Relaxed surfaces of Cs2SiAs2 (Ibam)

Miller indices refer to the conventional cell with roughly a = 14.3 Å, b = 7.6 Å, c = 6.4 Å. A slab's termination, or an adsorbate's site, needn't be the most stable one. Unless it was free, the lattice is the bulk crystal's, which may come from another functional.

A (110) slab (8 As, 8 Cs and 4 Si atoms), relaxed in r2SCAN+rVV10:
20
Lattice="6.4175 0 0 3.2087 8.1509 0 0 0 29.5341" pbc="T T F"
Cs 6.417 0.768 8.315
As 3.209 0.651 9.77
Cs 6.417 5.098 10.129
As 3.209 6.477 10.949
Si 1.611 0.02 11.43
Si 4.807 0.02 11.43
As 6.417 1.732 11.876
Cs 3.209 3.102 12.628
As 6.417 7.519 13.077
Cs 3.209 7.455 14.656
Cs 6.417 4.183 14.878
As 3.209 4.12 16.457
Cs 3.209 0.385 16.907
As 6.417 1.756 17.658
Si 1.611 3.468 18.104
Si 4.807 3.468 18.104
As 6.417 5.162 18.585
Cs 3.209 6.54 19.405
As 3.209 2.836 19.764
Cs 6.417 2.72 21.219

A (100) slab (8 As, 8 Cs and 4 Si atoms), relaxed in r2SCAN+rVV10:
20
Lattice="6.4175 0 0 0 7.5403 0 0 0 27.8531" pbc="T T F"
Cs 3.209 1.363 8.144
Cs 0 6.177 8.144
As 0 2.567 9.013
As 3.209 4.973 9.013
Si 1.604 3.77 10.316
Si 4.813 3.77 10.316
As 3.209 2.568 11.611
As 0 4.972 11.611
Cs 0 1.227 12.441
Cs 3.209 6.313 12.441
Cs 3.209 2.543 15.412
Cs 0 4.997 15.412
As 0 1.202 16.242
As 3.209 6.338 16.242
Si 1.604 0 17.537
Si 4.813 0 17.537
As 3.209 1.203 18.84
As 0 6.338 18.84
Cs 0 2.407 19.709
Cs 3.209 5.133 19.709

A (310) slab (12 As, 12 Cs and 6 Si atoms), relaxed in r2SCAN+rVV10:
30
Lattice="6.4175 0 0 3.2087 13.4219 0 0 0 30.8137" pbc="T T F"
Cs 3.209 6.502 8.218
As 6.417 6.841 9.626
Cs 6.417 10.314 10.847
As 3.209 8.863 10.959
Si 4.815 7.129 11.371
Si 8.02 7.129 11.371
Cs 6.417 3.806 11.719
As 3.209 5.414 11.748
Cs 3.209 12.43 12.335
As 6.417 7.418 13.119
As 6.417 13.105 13.658
Cs 3.209 8.063 14.54
Cs 3.209 3.269 14.849
As 6.417 1.7 14.937
Si 1.616 0 15.407
Si 4.801 0 15.407
As 3.209 11.722 15.876
Cs 6.417 10.153 15.965
Cs 6.417 5.359 16.274
As 3.209 0.317 17.155
As 3.209 6.004 17.695
Cs 6.417 0.992 18.479
As 6.417 8.008 19.065
Cs 3.209 9.616 19.095
Si 1.606 6.293 19.443
Si 4.811 6.293 19.443
As 6.417 4.559 19.855
Cs 3.209 3.107 19.966
As 3.209 6.581 21.188
Cs 6.417 6.92 22.596

A (011) slab (20 As, 20 Cs and 10 Si atoms), relaxed in r2SCAN+rVV10:
50
Lattice="8.7597 0 0 -3.1636 8.1685 0 0 0 39.2875" pbc="T T F"
Cs 2.364 5.333 8.148
As -0.47 7.708 8.337
Cs 8.053 0.693 8.756
Si 3.012 1.522 9.204
As 4.966 2.714 9.441
As 1.606 2.748 10.642
Cs -1.602 5.142 10.704
Si 3.727 3.748 11.191
As 3.705 6.118 11.404
Cs 3.941 0.004 12.111
Cs 7.737 1.129 12.893
As 4.669 3.29 13.321
Si 4.653 5.656 13.553
Cs 1.214 4.347 13.85
As -1.981 6.532 14.171
As 3.44 6.666 15.363
Cs 3.42 0.626 15.817
Si 5.581 7.524 15.985
As -0.032 1.718 16.32
Cs 5.685 3.889 16.62
Cs 0.883 4.848 17.828
As -2.198 7.008 18.105
Si 0.963 1.203 18.424
Cs 3.134 8.099 18.69
As 3.111 2.075 19.02
As -0.199 2.177 20.267
Cs 5.375 4.321 20.597
Si 1.95 3.048 20.864
As 1.947 5.412 21.183
Cs -1.134 7.572 21.459
Cs 5.987 0.362 22.668
As 2.944 2.534 22.968
Si 2.927 4.896 23.302
Cs -0.507 3.625 23.471
As 5.068 5.753 23.925
As 1.73 5.888 25.117
Cs -1.465 8.073 25.437
Si 3.855 6.764 25.735
As 7.003 0.961 25.967
Cs 3.935 3.122 26.395
Cs -1.028 4.247 27.177
As 4.804 6.302 27.883
Si 7.945 0.503 28.096
As 1.307 1.503 28.646
Cs 1.35 7.278 28.583
As 6.707 1.538 29.847
Si -0.1 2.729 30.084
Cs 3.62 3.558 30.531
As 0.219 4.712 30.951
Cs -2.615 7.087 31.14

A (101) slab (12 As, 12 Cs and 6 Si atoms), relaxed in r2SCAN+rVV10:
30
Lattice="7.5403 0 0 -3.7701 7.9069 0 0 0 32.9067" pbc="T T F"
As -1.166 4.133 8.381
Cs 2.541 4.784 8.35
Cs -1.262 7.664 9.459
Si -0.387 2.527 9.642
As 6.317 0.412 10.129
As 1.195 2.73 11.332
Cs 4.751 3.473 11.843
Si 0.019 0.805 12.14
Cs 1.147 6.187 12.593
As -2.552 6.866 12.995
As 6.362 1.286 14.155
Cs 2.529 1.96 14.568
Si 3.781 7.314 15.007
Cs -1.189 4.75 15.542
As 2.614 5.422 15.848
As -2.614 7.788 17.059
Cs 4.959 0.553 17.364
Si 3.759 5.896 17.899
Cs 1.241 3.342 18.339
As 4.949 4.017 18.751
As 2.552 6.344 19.911
Cs -1.147 7.022 20.314
Si 3.751 4.497 20.767
Cs 6.56 1.829 21.064
As 2.575 2.573 21.574
As 4.993 4.89 22.778
Si 4.157 2.775 23.265
Cs 1.262 5.545 23.448
As 4.936 1.169 24.526
Cs 1.229 0.518 24.556

A (201) slab (20 As, 20 Cs and 10 Si atoms), relaxed in r2SCAN+rVV10:
50
Lattice="7.5403 0 0 0 19.3295 0 0 0 26.6269" pbc="T T F"
Cs 4.801 2.87 8.212
Cs 6.51 12.534 8.212
As 0.827 7.526 8.375
As 2.943 17.191 8.375
Cs 4.69 8.036 8.567
Cs 6.62 17.7 8.567
As 0.983 3.46 8.94
As 2.787 13.125 8.94
Si 0.084 5.591 9.081
Si 3.686 15.256 9.081
Cs 2.286 0.621 10.65
As 5.994 5.236 10.706
Cs 1.484 10.286 10.65
As 5.316 14.9 10.706
Si 7.258 3.217 10.958
Si 4.052 12.882 10.958
As 6.078 1.183 11.216
As 5.233 10.848 11.216
Cs 2.536 5.797 11.418
Cs 1.235 15.462 11.418
Cs 6.542 8.124 12.878
Cs 4.768 17.789 12.878
As 0.903 3.097 13.027
As 2.867 12.762 13.027
Si 7.251 1.065 13.313
Si 4.06 10.73 13.313
As 2.867 8.698 13.6
As 0.903 18.363 13.6
Cs 4.768 3.671 13.749
Cs 6.542 13.336 13.749
Cs 1.235 5.998 15.209
Cs 2.536 15.663 15.209
As 6.078 0.948 15.411
As 5.233 10.612 15.411
Si 4.052 8.578 15.669
Si 7.258 18.243 15.669
As 5.316 6.56 15.921
As 5.994 16.224 15.921
Cs 2.286 1.509 15.976
Cs 1.484 11.174 15.976
Si 3.686 6.204 17.546
Si 0.084 15.869 17.546
As 2.787 8.335 17.687
As 0.983 18 17.687
Cs 6.62 3.76 18.06
Cs 4.69 13.424 18.06
As 2.943 4.269 18.252
As 0.827 13.934 18.252
Cs 6.51 8.926 18.414
Cs 4.801 18.59 18.414

A (510) slab (16 As, 16 Cs and 8 Si atoms), relaxed in r2SCAN+rVV10 with the first 20 atoms held:
40
Lattice="6.4175 0 0 3.2087 20.1884 0 0 0 30.2612" pbc="T T F"
As 6.417 6.736 12.734
Cs 6.417 16.28 12.708
As 3.209 14.72 12.973
Cs 3.209 18.576 13.588
Si 4.813 13.148 13.781
Si 8.022 13.148 13.781
Cs 3.209 7.719 13.974
As 3.209 11.576 14.589
As 6.417 19.559 14.828
Cs 6.417 10.016 14.854
Cs 3.209 3.132 15.407
As 6.417 13.777 15.433
As 6.417 1.572 15.672
Cs 6.417 5.429 16.287
Si 1.604 0 16.48
Si 4.813 0 16.48
Cs 3.209 14.76 16.673
As 3.209 18.616 17.288
As 3.209 6.412 17.527
Cs 6.417 17.056 17.553
Cs 3.209 4.882 8.12
As 6.417 5.511 9.421
Cs 6.417 9.161 9.956
As 3.209 7.751 10.325
Cs 3.209 11.659 10.897
Si 1.604 6.131 11.078
Si 4.813 6.131 11.078
As 3.209 4.532 11.809
Cs 6.417 2.962 12.11
As 6.417 12.535 12.124
As 3.209 0.613 18.137
Cs 3.209 10.186 18.151
As 6.417 8.616 18.452
Si 1.604 7.017 19.184
Si 4.813 7.017 19.184
Cs 6.417 1.489 19.364
As 6.417 5.397 19.936
Cs 3.209 3.987 20.305
As 3.209 7.637 20.84
Cs 6.417 8.266 22.141

A (010) slab (12 As, 12 Cs and 6 Si atoms), relaxed in r2SCAN+rVV10:
30
Lattice="6.4175 0 0 0 14.453 0 0 0 29.0012" pbc="T T F"
Cs 0 5.1 8.359
Cs 3.209 9.353 8.359
As 3.209 5.935 9.546
As 0 8.518 9.546
Si 1.604 7.227 10.764
Si 4.813 7.227 10.764
Cs 0 2.098 11.945
As 0 5.914 11.946
As 3.209 8.539 11.946
Cs 3.209 12.355 11.945
Cs 3.209 5.043 13.241
Cs 0 9.41 13.241
As 3.209 1.326 13.334
As 0 13.127 13.334
Si 1.604 0 14.501
Si 4.813 0 14.501
As 0 1.326 15.668
As 3.209 13.127 15.668
Cs 0 5.043 15.76
Cs 3.209 9.41 15.76
Cs 3.209 2.098 17.056
As 3.209 5.914 17.055
As 0 8.539 17.055
Cs 0 12.355 17.056
Si 1.604 7.227 18.238
Si 4.813 7.227 18.238
As 0 5.935 19.455
As 3.209 8.518 19.455
Cs 3.209 5.1 20.642
Cs 0 9.353 20.642

A (301) slab (12 As, 12 Cs and 6 Si atoms), relaxed in r2SCAN+rVV10:
30
Lattice="7.5403 0 0 -3.7701 12.0369 0 0 0 27.4818" pbc="T T F"
Cs 2.316 6.669 8.204
As -1.347 7.107 9.01
As -0.978 11.203 9.009
Cs 2.764 11.515 9.38
Si -0.398 9.16 9.53
Cs 5.047 3.831 10.007
As 1.14 4.382 10.73
Si -0.073 6.423 10.918
As 1.139 8.49 11.152
Cs 2.521 1.33 11.944
Cs 4.726 8.936 11.966
As 6.397 1.75 12.66
Si -0.018 3.832 12.761
As -1.328 5.812 12.835
Cs 2.517 6.239 13.569
Cs 1.253 10.93 13.912
As -2.442 11.357 14.647
Si 0.018 1.3 14.721
As 1.143 3.383 14.822
Cs 5.02 3.802 15.538
Cs -0.955 8.233 15.516
As 2.631 8.679 16.33
Si 3.844 10.746 16.564
As 6.4 0.75 16.752
Cs 2.493 1.301 17.475
Si 4.168 8.01 17.952
Cs 1.006 5.654 18.102
As 4.748 5.966 18.473
As -2.424 10.062 18.472
Cs 1.454 10.5 19.278

A (121) slab (16 As, 16 Cs and 8 Si atoms), relaxed in r2SCAN+rVV10:
40
Lattice="8.7597 0 0 -0.8129 12.5873 0 0 0 29.2366" pbc="T T F"
Cs 4.052 2.318 8.177
As 0.349 3.791 8.641
Cs 1.697 7.015 8.848
As 7.101 0.275 9.009
Si 0.036 1.628 9.352
Si 1.648 3.872 10.63
As 3.82 4.837 10.662
Cs -0.239 10.827 10.85
As 1.655 1.515 11.074
Cs 6.255 7.284 11.225
Cs 6.841 3.054 11.757
As 2.849 8.686 11.794
Cs 4.085 12.001 11.852
As 0.691 5.405 12.201
Si 2.879 6.354 12.248
Si 4.103 8.858 13.829
Cs 2.97 3.106 13.94
As 6.282 9.82 13.882
As 4.162 6.509 14.258
Cs -0.025 12.355 14.516
Cs 0.668 7.883 14.72
As 6.053 1.142 14.979
Cs 7.246 4.545 15.297
As 3.121 10.419 15.355
Si 5.3 11.381 15.408
Si 7.337 1.297 16.988
As 0.766 2.247 17.036
Cs 5.318 8.237 17.385
As 6.554 11.553 17.443
Cs 3.375 4.597 17.48
Cs 3.961 0.367 18.011
As -0.198 6.136 18.162
Cs 0.882 9.412 18.387
As 6.396 2.814 18.574
Si -0.192 3.779 18.606
Si 1.42 6.023 19.885
As 3.115 7.376 20.227
Cs 8.519 0.636 20.388
As 1.107 3.86 20.595
Cs 6.164 5.333 21.06

A (132) slab (24 As, 24 Cs and 12 Si atoms), relaxed in r2SCAN+rVV10 with the first 26 atoms held:
60
Lattice="8.7597 0 0 -3.9765 20.3635 0 0 0 29.5688" pbc="T T F"
As 0.757 4.691 12.585
As 2.947 8.014 12.706
Si 2.938 5.63 12.824
Si 0.95 15.812 12.824
As 0.942 13.427 12.942
As 3.132 16.75 13.064
Cs 4.043 11.327 13.495
Cs -2.483 14.696 13.537
Cs 3.009 2.185 14.113
Cs -3.201 19.179 14.071
As -0.056 17.125 14.545
As 6.11 0.084 14.667
Si 4.114 7.882 14.784
Si 2.126 18.064 14.784
As 4.106 5.498 14.902
As 6.296 8.821 15.024
Cs 7.207 3.397 15.456
Cs 0.681 6.767 15.498
Cs -0.038 11.249 16.032
Cs 2.196 14.619 16.074
As 3.107 9.195 16.505
As 5.298 12.518 16.627
Si 5.289 10.134 16.745
Si 3.301 20.316 16.745
As 3.293 17.931 16.863
As 0.7 0.891 16.984
Cs 4.166 2.257 8.164
As 7.212 0.133 8.706
As 0.526 3.616 8.831
Si 0.173 1.384 9.238
Cs 1.82 6.771 9.536
Cs -3.242 18.105 9.977
Cs 3.228 14.43 10.165
As -2.251 12.473 10.522
As -0.198 15.964 10.736
Si 1.769 3.391 10.843
As 1.765 0.999 10.947
As 3.932 4.35 11.077
Si -0.541 13.722 11.104
Cs 1.01 19.234 11.339
Cs 6.945 2.416 11.769
Cs 6.315 6.695 12.007
Cs -0.166 10.181 12.238
Cs -2.354 15.765 17.331
Cs -0.075 19.251 17.562
Cs 3.271 3.166 17.8
Cs 5.23 6.712 18.23
As 6.284 1.233 18.492
Si -1.979 12.223 18.465
As -0.308 4.583 18.622
Si -0.313 2.191 18.726
As 6.437 9.982 18.833
As -0.27 13.473 19.047
Cs 3.011 11.516 19.404
Cs 0.722 7.841 19.592
Cs 4.419 19.175 20.032
Si 1.284 4.198 20.331
As 0.93 1.966 20.738
As 3.003 5.449 20.863
Cs 6.05 3.325 21.405

A (013) slab (24 As, 24 Cs and 12 Si atoms), relaxed in r2SCAN+rVV10 with the first 20 atoms held:
60
Lattice="13.8002 0 0 -6.2318 12.313 0 0 0 28.0843" pbc="T T F"
As 7.038 5.703 12.306
Cs 9.062 8.902 12.32
Si 11.935 1.146 12.499
Cs 6.352 2.086 12.678
As -1.82 11.148 12.691
Cs 10.592 4.464 13.349
As -1.268 7.716 13.335
Si 5.009 5.404 13.528
As 9.906 0.847 13.72
Cs 1.65 9.961 13.707
As -0.582 1.904 14.364
Cs 1.442 5.104 14.378
Si -1.917 9.661 14.557
As 4.36 7.349 14.749
Cs 6.3 10.6 14.735
Cs 2.971 0.666 15.407
As 4.912 3.917 15.393
Si 11.189 1.605 15.586
Cs 7.83 6.162 15.764
As -3.946 9.362 15.778
Cs 3.013 3.972 7.943
As 0.962 0.834 8.205
Cs 7.922 9.613 8.31
As 6.071 5.677 8.391
Si -0.423 8.755 8.445
As 6.428 3.188 9.052
Cs -1.799 12.177 9.052
Cs 9.484 5.119 9.277
As -2.436 8.464 9.601
Si 13.178 0.859 9.711
Cs 9.191 0.464 9.95
As 0.854 9.533 10.245
Si 5.755 4.859 10.528
Cs 0.199 5.841 10.643
As 12.107 2.671 10.669
Cs 4.43 8.164 10.889
As 6.354 11.505 11.245
Si -1.17 9.219 11.484
As 3.69 4.674 11.671
Cs 1.911 1.493 11.873
Cs 7.413 1.258 16.211
As -0.598 10.39 16.413
Si 4.262 5.845 16.6
As 10.538 3.559 16.84
Cs -1.338 6.901 17.196
As 11.017 0.08 17.416
Cs 2.893 9.224 17.442
Si -2.663 10.206 17.556
As 2.238 5.532 17.839
Cs 0.133 2.288 18.134
Si 9.946 1.893 18.374
As 5.528 6.601 18.483
Cs 7.408 9.946 18.808
Cs 4.891 2.888 19.033
As -3.336 11.876 19.032
Si 3.515 6.31 19.639
As -2.979 9.387 19.693
Cs 8.97 5.451 19.774
As 8.361 1.918 19.879
Cs 0.079 11.092 20.141
